Relaxed structures from a DFT study of Hf in place of Al at the 180° domain wall on (21-30) in wurtzite AlN

They can include metastable forms and reference structures, such as a clean host or a free molecule. Learned potentials proposed many of the starting structures, and made any amorphous part.

The defect with the wall at one place (Al107HfN108, charge +1), relaxed in r2SCAN+rVV10:
216
Lattice="9.6921 0 0 0 8.5401 0 0 3.0522 28.6031" pbc="T T T"
N 2.539 0.247 0.381
N 7.385 0.247 0.381
Al 4.471 0.259 0.387
Al 9.317 0.259 0.386
N 0.116 2.067 0.732
Al 2.048 2.053 0.734
N 4.962 2.067 0.733
Al 6.894 2.053 0.734
N 2.538 5.745 1.439
Al 4.472 5.748 1.445
N 7.383 5.745 1.439
Al 9.318 5.748 1.443
N 0.13 7.569 1.776
Al 2.03 7.563 1.765
N 4.976 7.569 1.778
Al 6.875 7.563 1.765
N 2.552 2.691 2.479
Al 4.453 2.69 2.471
N 7.397 2.691 2.479
Al 9.299 2.69 2.469
N 0.129 4.515 2.828
Al 2.032 4.519 2.819
N 4.975 4.516 2.831
Al 6.877 4.519 2.819
N 2.55 8.18 3.533
Al 4.454 8.182 3.531
N 7.396 8.18 3.532
Al 9.3 8.182 3.529
N 0.128 1.469 3.882
Al 2.033 1.467 3.878
N 4.973 1.47 3.885
Al 6.878 1.467 3.878
N 2.552 5.129 4.587
Al 4.456 5.129 4.583
N 7.397 5.129 4.586
Al 9.301 5.129 4.577
N 0.128 6.957 4.936
Al 2.034 6.957 4.928
N 4.974 6.958 4.94
Al 6.88 6.958 4.928
N 2.552 2.079 5.644
Al 4.457 2.079 5.635
N 7.397 2.079 5.643
Al 9.303 2.079 5.629
N 0.13 3.907 5.984
Al 2.036 3.908 5.981
N 4.974 3.908 5.996
Al 6.878 3.908 5.979
N 2.552 7.568 6.699
Al 4.457 7.569 6.69
N 7.398 7.569 6.698
Al 9.304 7.568 6.684
N 0.13 0.856 7.043
Al 2.035 0.856 7.036
Al 6.88 0.857 7.036
N 4.975 0.858 7.053
Al 4.46 4.521 7.744
N 7.396 4.52 7.749
Al 9.303 4.521 7.722
N 2.556 4.52 7.752
N 0.13 6.344 8.099
Al 2.036 6.347 8.09
Al 6.878 6.348 8.088
N 4.975 6.35 8.109
N 2.552 1.467 8.81
Al 4.456 1.469 8.798
N 7.399 1.468 8.809
Al 9.306 1.467 8.783
N 0.134 3.301 9.129
Al 2.04 3.296 9.135
Al 6.874 3.296 9.133
N 4.973 3.298 9.168
Al 9.303 6.95 9.844
N 2.555 6.957 9.867
Al 4.456 6.957 9.859
N 7.4 6.96 9.863
N 0.137 8.768 10.193
Al 2.041 8.783 10.204
N 4.974 8.788 10.222
Al 6.872 8.784 10.198
Al 9.297 3.933 10.843
N 2.563 3.909 10.921
Al 4.465 3.92 10.92
N 7.402 3.917 10.908
Al 2.061 5.733 11.247
Al 6.892 5.74 11.242
N 0.12 5.737 11.267
N 4.96 5.737 11.265
Al 9.308 9.382 11.902
N 2.551 9.408 11.968
Al 4.486 9.418 11.964
N 7.384 9.407 11.956
N 0.122 2.653 12.181
Al 2.072 2.668 12.271
N 4.989 2.699 12.344
Al 6.903 2.675 12.269
Al 0.225 6.424 13.075
N 2.152 6.356 13.098
Al 5.053 6.369 13.085
N 6.981 6.373 13.086
Al 7.475 8.178 13.448
N 9.417 8.215 13.446
Al 2.646 8.169 13.453
N 4.572 8.174 13.452
N 2.114 3.303 14.148
Hf 9.689 3.299 14.137
Al 5.106 3.307 14.164
N 7.141 3.305 14.152
Al 2.67 5.14 14.493
N 4.583 5.119 14.495
Al 7.448 5.221 14.515
N 9.365 5.293 14.526
Al 0.237 8.738 15.235
N 2.138 8.793 15.208
Al 5.068 8.776 15.203
N 6.969 8.773 15.21
N 4.583 2.089 15.547
Al 7.447 2.027 15.634
Al 2.667 2.076 15.567
N 9.363 1.977 15.681
N 2.142 5.739 16.257
Al 5.062 5.743 16.288
N 6.964 5.746 16.281
Al 0.24 5.773 16.317
Al 2.657 7.573 16.635
N 4.555 7.573 16.619
Al 7.491 7.568 16.647
N 9.399 7.567 16.65
N 2.139 2.683 17.32
N 6.965 2.688 17.347
Al 0.237 2.671 17.398
Al 5.063 2.693 17.35
Al 2.65 4.519 17.688
N 4.552 4.52 17.677
Al 7.491 4.519 17.693
N 9.403 4.51 17.67
Al 0.228 8.182 18.413
N 2.133 8.178 18.382
Al 5.071 8.18 18.396
N 6.977 8.182 18.387
N 4.554 10.008 18.735
Al 2.654 10.003 18.753
Al 7.492 10.006 18.768
N 9.399 10.004 18.77
N 2.13 5.127 19.433
N 6.98 5.128 19.438
Al 0.226 5.128 19.458
Al 5.073 5.13 19.452
Al 2.651 6.957 19.802
N 4.556 6.958 19.788
Al 7.495 6.957 19.806
N 9.401 6.955 19.795
Al 0.23 10.618 20.527
N 2.135 10.619 20.497
Al 5.071 10.62 20.511
N 6.975 10.62 20.504
N 4.556 3.909 20.844
N 9.401 3.908 20.848
Al 2.651 3.908 20.856
Al 7.495 3.908 20.86
N 2.133 7.568 21.549
Al 0.227 7.568 21.566
Al 5.073 7.569 21.561
N 6.979 7.569 21.551
Al 2.652 9.396 21.914
N 4.556 9.397 21.903
Al 7.496 9.397 21.918
N 9.401 9.395 21.911
Al 0.228 4.52 22.618
N 2.133 4.519 22.603
Al 5.073 4.519 22.615
N 6.979 4.519 22.605
Al 2.651 6.347 22.965
N 4.556 6.348 22.956
Al 7.497 6.347 22.966
N 9.402 6.347 22.958
Al 0.228 10.008 23.676
N 2.134 10.009 23.662
Al 5.073 10.009 23.672
N 6.979 10.009 23.664
Al 2.653 3.298 24.016
N 4.557 3.299 24.011
Al 7.498 3.298 24.017
N 9.403 3.298 24.012
Al 0.229 6.959 24.722
N 2.134 6.957 24.715
Al 5.075 6.96 24.721
N 6.98 6.957 24.716
Al 2.654 8.784 25.069
N 4.558 8.786 25.068
Al 7.499 8.784 25.07
N 9.404 8.786 25.07
Al 0.23 3.908 25.78
N 2.133 3.911 25.768
Al 5.076 3.908 25.779
N 6.979 3.911 25.769
Al 2.655 5.736 26.128
N 4.556 5.736 26.12
Al 7.501 5.736 26.128
N 9.402 5.736 26.121
Al 0.233 9.404 26.835
N 2.132 9.398 26.823
Al 5.078 9.404 26.834
N 6.978 9.398 26.823
Al 2.636 11.219 27.154
N 4.57 11.222 27.16
Al 7.482 11.219 27.154
N 9.416 11.222 27.161
Al 0.214 6.373 27.865
N 2.146 6.36 27.866
Al 5.06 6.373 27.865
N 6.992 6.36 27.867
Al 2.637 8.168 28.213
N 4.569 8.18 28.219
Al 7.483 8.168 28.213
N 9.415 8.18 28.219

The defect with the wall at one place (Al107HfN108, charge +1), relaxed in r2SCAN+rVV10:
216
Lattice="9.6921 0 0 0 8.5401 0 0 3.0522 28.6031" pbc="T T T"
N 2.539 0.247 0.381
N 7.385 0.247 0.381
Al 4.471 0.259 0.387
Al 9.317 0.259 0.386
N 0.116 2.067 0.733
Al 2.048 2.054 0.734
N 4.961 2.067 0.734
Al 6.893 2.054 0.734
N 2.538 5.745 1.439
Al 4.472 5.748 1.445
N 7.383 5.745 1.438
Al 9.318 5.748 1.443
N 0.129 7.569 1.776
Al 2.029 7.563 1.765
N 4.975 7.57 1.778
Al 6.875 7.563 1.765
N 2.551 2.691 2.479
Al 4.453 2.691 2.471
N 7.397 2.691 2.479
Al 9.299 2.691 2.47
N 0.129 4.516 2.828
Al 2.031 4.519 2.819
N 4.974 4.516 2.831
Al 6.877 4.519 2.818
N 2.55 8.18 3.533
Al 4.454 8.183 3.531
N 7.395 8.18 3.532
Al 9.3 8.182 3.529
N 0.127 1.469 3.882
Al 2.032 1.467 3.878
N 4.973 1.47 3.886
Al 6.878 1.467 3.878
N 2.551 5.129 4.587
Al 4.455 5.13 4.583
N 7.396 5.129 4.586
Al 9.301 5.13 4.577
N 0.127 6.958 4.937
Al 2.034 6.958 4.929
N 4.973 6.959 4.941
Al 6.879 6.958 4.928
N 2.551 2.079 5.644
Al 4.456 2.08 5.635
N 7.396 2.08 5.643
Al 9.302 2.079 5.63
N 0.129 3.908 5.984
Al 2.035 3.909 5.98
N 4.973 3.909 5.995
Al 6.877 3.908 5.979
N 2.551 7.569 6.7
Al 4.456 7.57 6.689
N 7.397 7.57 6.698
Al 9.303 7.569 6.684
N 0.128 0.857 7.044
Al 2.034 0.858 7.037
Al 6.879 0.858 7.036
N 4.974 0.859 7.053
Al 4.458 4.521 7.742
N 7.395 4.521 7.748
Al 9.301 4.521 7.721
N 2.555 4.521 7.751
N 0.129 6.343 8.099
Al 2.035 6.346 8.093
Al 6.877 6.348 8.089
N 4.973 6.35 8.108
N 2.55 1.47 8.812
Al 4.456 1.47 8.8
N 7.398 1.471 8.81
Al 9.305 1.468 8.786
N 0.133 3.304 9.128
Al 2.039 3.301 9.137
Al 6.874 3.3 9.134
N 4.972 3.3 9.166
Al 9.303 6.954 9.837
N 2.55 6.954 9.871
Al 4.454 6.96 9.854
N 7.398 6.958 9.861
N 0.133 8.77 10.195
Al 2.039 8.781 10.197
N 4.971 8.79 10.224
Al 6.872 8.783 10.193
Al 9.296 3.928 10.843
N 2.56 3.916 10.921
Al 4.465 3.916 10.917
N 7.399 3.92 10.908
N 0.126 5.741 11.285
Al 2.036 5.743 11.28
N 4.974 5.741 11.277
Al 6.871 5.748 11.259
Al 9.297 9.365 11.925
N 2.561 9.398 11.979
Al 4.461 9.402 11.982
N 7.4 9.396 11.97
N 0.122 2.649 12.179
Al 2.075 2.671 12.266
N 4.985 2.693 12.338
Al 6.903 2.675 12.263
N 2.548 6.357 13.041
Al 4.481 6.376 13.014
N 7.364 6.386 13.014
Al 9.292 6.437 13.001
N 0.123 8.219 13.381
Al 2.063 8.177 13.38
N 4.952 8.188 13.387
Al 6.876 8.191 13.372
Hf 0.002 3.303 14.135
N 2.12 3.297 14.146
N 7.137 3.3 14.146
Al 5.109 3.306 14.158
Al 2.663 5.119 14.517
N 4.612 5.111 14.505
Al 7.417 5.203 14.526
N 9.378 5.279 14.54
N 2.154 8.793 15.222
Al 5.045 8.783 15.228
N 6.978 8.774 15.222
Al 0.224 8.743 15.258
N 4.582 2.092 15.547
Al 7.45 2.021 15.63
Al 2.67 2.068 15.566
N 9.364 1.98 15.681
N 2.143 5.737 16.26
Al 5.066 5.742 16.286
N 6.965 5.749 16.283
Al 0.241 5.771 16.314
Al 2.658 7.572 16.631
N 4.553 7.568 16.621
Al 7.492 7.571 16.641
N 9.399 7.563 16.653
N 2.141 2.683 17.319
N 6.967 2.689 17.344
Al 0.238 2.672 17.399
Al 5.066 2.695 17.351
Al 2.652 4.516 17.692
N 4.553 4.52 17.679
Al 7.494 4.518 17.694
N 9.405 4.511 17.673
Al 0.23 8.18 18.416
N 2.134 8.176 18.383
Al 5.074 8.178 18.398
N 6.978 8.181 18.387
N 4.556 10.007 18.734
Al 2.655 10.002 18.751
Al 7.493 10.005 18.766
N 9.401 10.003 18.769
N 2.131 5.127 19.435
N 6.981 5.128 19.438
Al 0.227 5.128 19.459
Al 5.075 5.13 19.453
Al 2.652 6.956 19.803
N 4.557 6.957 19.789
Al 7.496 6.957 19.806
N 9.402 6.954 19.797
Al 0.231 10.617 20.527
N 2.136 10.618 20.496
Al 5.072 10.619 20.511
N 6.976 10.619 20.503
N 4.557 3.909 20.844
N 9.402 3.907 20.849
Al 2.652 3.907 20.857
Al 7.496 3.907 20.86
N 2.134 7.568 21.549
Al 0.228 7.567 21.567
Al 5.074 7.569 21.562
N 6.98 7.568 21.551
Al 2.653 9.396 21.913
N 4.557 9.397 21.902
Al 7.496 9.396 21.917
N 9.402 9.395 21.911
Al 0.229 4.519 22.618
N 2.134 4.519 22.604
Al 5.074 4.519 22.615
N 6.98 4.519 22.605
Al 2.652 6.347 22.965
N 4.557 6.347 22.956
Al 7.497 6.347 22.966
N 9.403 6.346 22.959
Al 0.229 10.008 23.675
N 2.135 10.009 23.662
Al 5.074 10.009 23.671
N 6.98 10.009 23.664
Al 2.653 3.298 24.016
N 4.558 3.298 24.011
Al 7.499 3.298 24.017
N 9.404 3.298 24.013
Al 0.23 6.959 24.722
N 2.135 6.957 24.715
Al 5.076 6.959 24.721
N 6.981 6.957 24.716
Al 2.654 8.784 25.069
N 4.558 8.786 25.068
Al 7.5 8.784 25.07
N 9.404 8.786 25.07
Al 0.231 3.908 25.78
N 2.133 3.911 25.768
Al 5.077 3.908 25.779
N 6.979 3.911 25.769
Al 2.655 5.736 26.128
N 4.557 5.736 26.12
Al 7.501 5.736 26.129
N 9.403 5.735 26.121
Al 0.233 9.404 26.835
N 2.133 9.398 26.823
Al 5.078 9.404 26.834
N 6.978 9.398 26.823
Al 2.636 11.219 27.154
N 4.57 11.222 27.161
Al 7.482 11.219 27.154
N 9.416 11.222 27.161
Al 0.214 6.373 27.865
N 2.146 6.36 27.867
Al 5.06 6.373 27.865
N 6.992 6.36 27.867
Al 2.637 8.168 28.213
N 4.569 8.18 28.219
Al 7.483 8.168 28.213
N 9.415 8.18 28.219

The defect with the wall at one place (Al107HfN108, charge +1), relaxed in r2SCAN+rVV10:
216
Lattice="9.6921 0 0 0 8.5401 0 0 3.0522 28.6031" pbc="T T T"
N 2.542 0.247 0.382
N 7.388 0.247 0.382
Al 4.474 0.259 0.388
Al 9.32 0.259 0.388
N 0.119 2.067 0.734
Al 2.051 2.054 0.735
N 4.965 2.067 0.735
Al 6.897 2.054 0.735
N 2.541 5.745 1.44
Al 4.475 5.749 1.446
N 7.386 5.745 1.44
Al 9.321 5.749 1.445
N 0.132 7.569 1.778
Al 2.032 7.563 1.766
N 4.978 7.57 1.779
Al 6.878 7.563 1.767
N 2.554 2.691 2.481
Al 4.456 2.691 2.473
N 7.4 2.691 2.481
Al 9.302 2.691 2.471
N 0.132 4.516 2.83
Al 2.034 4.519 2.82
N 4.978 4.516 2.833
Al 6.88 4.519 2.821
N 2.553 8.18 3.534
Al 4.457 8.182 3.533
N 7.398 8.18 3.535
Al 9.303 8.182 3.531
N 0.13 1.469 3.884
Al 2.035 1.467 3.879
N 4.976 1.47 3.887
Al 6.881 1.467 3.88
N 2.554 5.129 4.587
Al 4.458 5.13 4.584
N 7.399 5.129 4.589
Al 9.303 5.129 4.579
N 0.13 6.957 4.939
Al 2.036 6.958 4.93
N 4.976 6.958 4.942
Al 6.882 6.958 4.931
N 2.553 2.08 5.644
Al 4.459 2.08 5.636
N 7.399 2.079 5.646
Al 9.304 2.079 5.632
N 0.131 3.908 5.987
Al 2.037 3.909 5.98
N 4.976 3.908 5.996
Al 6.88 3.908 5.983
N 2.553 7.569 6.7
Al 4.459 7.57 6.691
N 7.399 7.569 6.702
Al 9.305 7.569 6.687
N 0.131 0.857 7.046
Al 2.036 0.858 7.037
Al 6.881 0.858 7.039
N 4.976 0.859 7.054
N 2.557 4.521 7.748
Al 4.461 4.521 7.742
Al 9.302 4.521 7.725
N 7.397 4.519 7.755
N 0.131 6.343 8.102
Al 2.037 6.347 8.091
N 4.976 6.349 8.11
Al 6.881 6.348 8.095
N 2.551 1.471 8.811
Al 4.458 1.47 8.8
N 7.401 1.469 8.812
Al 9.306 1.467 8.787
N 0.132 3.303 9.133
Al 2.039 3.303 9.133
Al 6.879 3.296 9.145
N 4.977 3.299 9.164
Al 9.304 6.952 9.844
N 2.554 6.956 9.867
Al 4.461 6.96 9.856
N 7.4 6.958 9.872
N 0.132 8.771 10.198
Al 2.038 8.781 10.194
N 4.976 8.791 10.221
Al 6.877 8.788 10.2
N 2.566 3.923 10.906
Al 4.468 3.924 10.904
N 7.392 3.906 10.928
Al 9.295 3.922 10.852
N 0.126 5.738 11.288
Al 2.036 5.745 11.264
N 4.979 5.745 11.281
Al 6.88 5.742 11.268
Al 9.294 9.368 11.927
N 2.568 9.392 11.97
Al 4.468 9.386 11.977
N 7.392 9.406 11.981
N 0.169 2.645 12.184
Al 2.084 2.669 12.246
Al 6.862 2.688 12.326
N 4.949 2.696 12.353
N 2.564 6.371 13.033
Al 4.462 6.365 13.031
Al 9.293 6.413 13.03
N 7.394 6.351 13.051
N 0.116 8.217 13.377
Al 2.057 8.191 13.369
N 4.963 8.179 13.386
Al 6.891 8.18 13.377
N 2.394 3.306 14.101
Al 4.423 3.316 14.09
N 7.413 3.307 14.101
Hf 9.532 3.309 14.108
N 4.918 5.12 14.447
Al 6.867 5.133 14.445
Al 2.119 5.213 14.47
N 0.16 5.293 14.482
N 2.144 8.772 15.224
Al 5.053 8.797 15.221
N 6.989 8.785 15.218
Al 0.221 8.735 15.255
Al 2.628 2.031 15.617
Al 7.464 2.031 15.615
N 4.545 2.08 15.559
N 9.415 1.981 15.686
Al 5.047 5.748 16.304
N 6.98 5.739 16.268
Al 0.246 5.782 16.35
N 2.176 5.754 16.308
Al 2.673 7.576 16.644
N 4.565 7.578 16.621
Al 7.491 7.558 16.627
N 9.395 7.563 16.654
N 2.136 2.687 17.342
Al 5.071 2.692 17.334
N 6.975 2.688 17.326
Al 0.239 2.675 17.408
Al 2.664 4.517 17.702
N 4.561 4.514 17.682
Al 7.495 4.522 17.677
N 9.406 4.511 17.676
Al 0.23 8.185 18.418
N 2.137 8.184 18.388
Al 5.084 8.182 18.399
N 6.985 8.178 18.381
N 4.564 10.011 18.733
Al 2.662 10.004 18.764
Al 7.494 10.004 18.759
N 9.4 10.005 18.772
N 2.135 5.127 19.442
N 6.988 5.126 19.432
Al 0.231 5.129 19.464
Al 5.083 5.128 19.455
Al 2.656 6.957 19.805
N 4.562 6.957 19.788
Al 7.501 6.957 19.802
N 9.407 6.955 19.796
Al 0.233 10.618 20.529
N 2.139 10.62 20.503
Al 5.078 10.621 20.51
N 6.981 10.619 20.499
N 4.562 3.909 20.846
Al 2.657 3.909 20.862
Al 7.5 3.907 20.857
N 9.406 3.907 20.851
N 6.984 7.568 21.549
Al 0.233 7.568 21.568
N 2.138 7.569 21.552
Al 5.079 7.569 21.561
Al 2.657 9.396 21.917
N 4.562 9.397 21.902
Al 7.5 9.396 21.915
N 9.406 9.395 21.913
Al 0.232 4.519 22.62
N 2.138 4.519 22.607
Al 5.079 4.519 22.616
N 6.984 4.519 22.604
Al 2.656 6.347 22.967
N 4.562 6.348 22.956
Al 7.502 6.347 22.966
N 9.407 6.347 22.959
Al 0.233 10.008 23.677
N 2.139 10.009 23.664
Al 5.078 10.009 23.672
N 6.984 10.009 23.663
Al 2.657 3.298 24.018
N 4.562 3.299 24.012
Al 7.503 3.298 24.017
N 9.407 3.298 24.014
Al 0.234 6.96 24.723
N 2.139 6.957 24.716
Al 5.08 6.96 24.721
N 6.985 6.957 24.715
Al 2.658 8.784 25.071
N 4.562 8.787 25.068
Al 7.504 8.784 25.07
N 9.408 8.786 25.071
Al 0.234 3.908 25.781
N 2.137 3.911 25.77
Al 5.081 3.908 25.78
N 6.983 3.911 25.769
Al 2.659 5.736 26.13
N 4.561 5.736 26.121
Al 7.505 5.736 26.129
N 9.406 5.736 26.122
Al 0.236 9.404 26.837
N 2.136 9.398 26.824
Al 5.082 9.404 26.835
N 6.982 9.398 26.824
Al 2.64 11.219 27.156
N 4.574 11.223 27.162
Al 7.485 11.219 27.155
N 9.42 11.222 27.162
Al 0.217 6.373 27.866
N 2.15 6.36 27.868
Al 5.064 6.373 27.866
N 6.995 6.36 27.868
Al 2.641 8.168 28.214
N 4.573 8.18 28.22
Al 7.486 8.168 28.214
N 9.418 8.18 28.22

The defect with the wall at one place (Al107HfN108, charge +1), relaxed in r2SCAN+rVV10:
216
Lattice="9.6921 0 0 0 8.5401 0 0 3.0522 28.6031" pbc="T T T"
N 2.542 0.247 0.382
N 7.388 0.247 0.382
Al 4.474 0.259 0.388
Al 9.32 0.259 0.388
N 0.119 2.067 0.734
Al 2.051 2.054 0.735
N 4.965 2.067 0.735
Al 6.897 2.054 0.735
N 2.54 5.745 1.44
Al 4.475 5.749 1.446
N 7.386 5.745 1.44
Al 9.32 5.748 1.445
N 0.131 7.569 1.778
Al 2.031 7.563 1.766
N 4.978 7.57 1.779
Al 6.877 7.563 1.767
N 2.553 2.691 2.481
Al 4.455 2.691 2.473
N 7.399 2.691 2.481
Al 9.301 2.691 2.471
N 0.13 4.516 2.83
Al 2.033 4.519 2.82
N 4.976 4.516 2.833
Al 6.878 4.519 2.821
N 2.551 8.18 3.534
Al 4.455 8.182 3.533
N 7.396 8.18 3.535
Al 9.301 8.182 3.531
N 0.128 1.469 3.885
Al 2.033 1.467 3.88
N 4.974 1.47 3.887
Al 6.879 1.467 3.88
N 2.551 5.129 4.588
Al 4.455 5.129 4.584
N 7.396 5.128 4.589
Al 9.301 5.129 4.58
N 0.127 6.957 4.939
Al 2.034 6.958 4.93
N 4.973 6.958 4.942
Al 6.879 6.958 4.931
N 2.55 2.079 5.645
Al 4.456 2.079 5.636
N 7.396 2.079 5.646
Al 9.301 2.079 5.632
N 0.128 3.908 5.988
Al 2.034 3.908 5.981
N 4.973 3.908 5.997
Al 6.877 3.908 5.983
N 2.55 7.569 6.7
Al 4.455 7.57 6.691
N 7.396 7.569 6.702
Al 9.301 7.569 6.687
N 0.127 0.857 7.047
Al 2.033 0.857 7.038
Al 6.877 0.857 7.04
N 4.972 0.859 7.054
Al 4.456 4.521 7.742
Al 9.299 4.521 7.727
N 2.552 4.52 7.75
N 7.394 4.519 7.754
N 0.127 6.344 8.102
Al 2.033 6.346 8.092
N 4.972 6.349 8.109
Al 6.876 6.348 8.094
N 2.547 1.47 8.813
Al 4.453 1.469 8.8
N 7.396 1.469 8.813
Al 9.301 1.467 8.788
N 0.127 3.302 9.136
Al 2.034 3.302 9.136
Al 6.873 3.297 9.143
N 4.972 3.299 9.165
Al 9.299 6.953 9.843
N 2.549 6.956 9.866
Al 4.455 6.959 9.855
N 7.395 6.957 9.87
N 0.127 8.773 10.201
Al 2.034 8.781 10.2
N 4.971 8.788 10.221
Al 6.873 8.786 10.202
N 2.555 3.922 10.91
Al 4.457 3.922 10.905
N 7.389 3.908 10.927
Al 9.294 3.923 10.855
N 0.121 5.741 11.285
Al 2.032 5.748 11.265
N 4.973 5.744 11.281
Al 6.875 5.745 11.267
Al 9.291 9.371 11.928
N 2.557 9.388 11.975
Al 4.458 9.386 11.971
N 7.388 9.403 11.981
N 0.161 2.652 12.202
Al 2.081 2.671 12.262
N 4.937 2.694 12.347
Al 6.841 2.682 12.303
N 2.554 6.373 13.033
Al 4.454 6.36 13.028
N 7.391 6.354 13.048
Al 9.295 6.405 13.025
N 0.124 8.217 13.393
Al 2.034 8.195 13.396
N 4.977 8.18 13.397
Al 6.873 8.187 13.401
N 2.446 3.301 14.108
Al 4.409 3.302 14.109
N 7.367 3.3 14.105
Hf 9.438 3.306 14.116
N 4.909 5.124 14.446
Al 6.846 5.149 14.438
Al 2.118 5.198 14.463
N 0.157 5.276 14.474
Al 4.478 8.793 15.148
N 2.549 8.778 15.155
N 7.379 8.797 15.156
Al 9.313 8.757 15.18
Al 6.849 2.049 15.525
N 4.916 2.086 15.507
N 0.158 1.985 15.624
Al 2.114 2.029 15.572
N 2.176 5.747 16.302
Al 5.048 5.748 16.304
N 6.979 5.729 16.264
Al 0.25 5.785 16.34
N 4.587 7.566 16.636
Al 7.467 7.538 16.652
Al 2.662 7.555 16.662
N 9.403 7.555 16.659
N 6.985 2.686 17.329
Al 0.251 2.685 17.426
N 2.178 2.696 17.368
Al 5.049 2.7 17.371
Al 2.674 4.52 17.705
N 4.566 4.522 17.687
Al 7.501 4.508 17.671
N 9.412 4.511 17.67
Al 0.235 8.185 18.405
N 2.14 8.186 18.388
Al 5.089 8.18 18.398
N 6.987 8.179 18.386
N 4.568 10.004 18.744
Al 7.5 10.009 18.744
Al 2.672 10.004 18.767
N 9.405 10.004 18.764
N 2.139 5.131 19.444
N 6.995 5.127 19.429
Al 0.235 5.133 19.462
Al 5.091 5.133 19.458
Al 2.66 6.958 19.809
N 4.566 6.959 19.791
Al 7.507 6.956 19.804
N 9.412 6.959 19.794
Al 0.237 10.617 20.528
N 2.142 10.619 20.505
Al 5.087 10.62 20.516
N 6.989 10.619 20.495
N 4.567 3.909 20.846
N 9.411 3.908 20.848
Al 2.66 3.909 20.861
Al 7.505 3.907 20.854
N 6.988 7.568 21.549
Al 0.236 7.569 21.566
N 2.142 7.57 21.553
Al 5.083 7.569 21.563
Al 2.661 9.398 21.919
N 4.566 9.398 21.905
Al 7.504 9.397 21.913
N 9.41 9.396 21.911
Al 0.236 4.52 22.619
N 2.142 4.52 22.607
Al 5.083 4.519 22.617
N 6.988 4.519 22.603
Al 2.66 6.348 22.967
N 4.565 6.348 22.957
Al 7.505 6.347 22.965
N 9.411 6.347 22.958
Al 0.235 10.009 23.676
N 2.142 10.01 23.666
Al 5.082 10.009 23.673
N 6.987 10.009 23.662
Al 2.66 3.299 24.018
N 4.565 3.299 24.012
Al 7.506 3.298 24.016
N 9.41 3.299 24.013
Al 0.236 6.96 24.723
N 2.141 6.958 24.717
Al 5.082 6.96 24.722
N 6.987 6.957 24.715
Al 2.66 8.785 25.072
N 4.565 8.787 25.069
Al 7.506 8.785 25.07
N 9.41 8.786 25.071
Al 0.236 3.908 25.781
N 2.139 3.912 25.77
Al 5.082 3.908 25.78
N 6.985 3.911 25.769
Al 2.661 5.737 26.13
N 4.562 5.736 26.121
Al 7.506 5.737 26.129
N 9.408 5.736 26.122
Al 0.237 9.404 26.836
N 2.137 9.398 26.825
Al 5.084 9.405 26.836
N 6.983 9.398 26.824
Al 2.641 11.219 27.156
N 4.575 11.223 27.162
Al 7.486 11.219 27.155
N 9.421 11.223 27.162
Al 0.218 6.374 27.866
N 2.151 6.36 27.868
Al 5.064 6.374 27.866
N 6.996 6.36 27.868
Al 2.641 8.168 28.214
N 4.573 8.18 28.221
Al 7.487 8.168 28.214
N 9.418 8.18 28.221
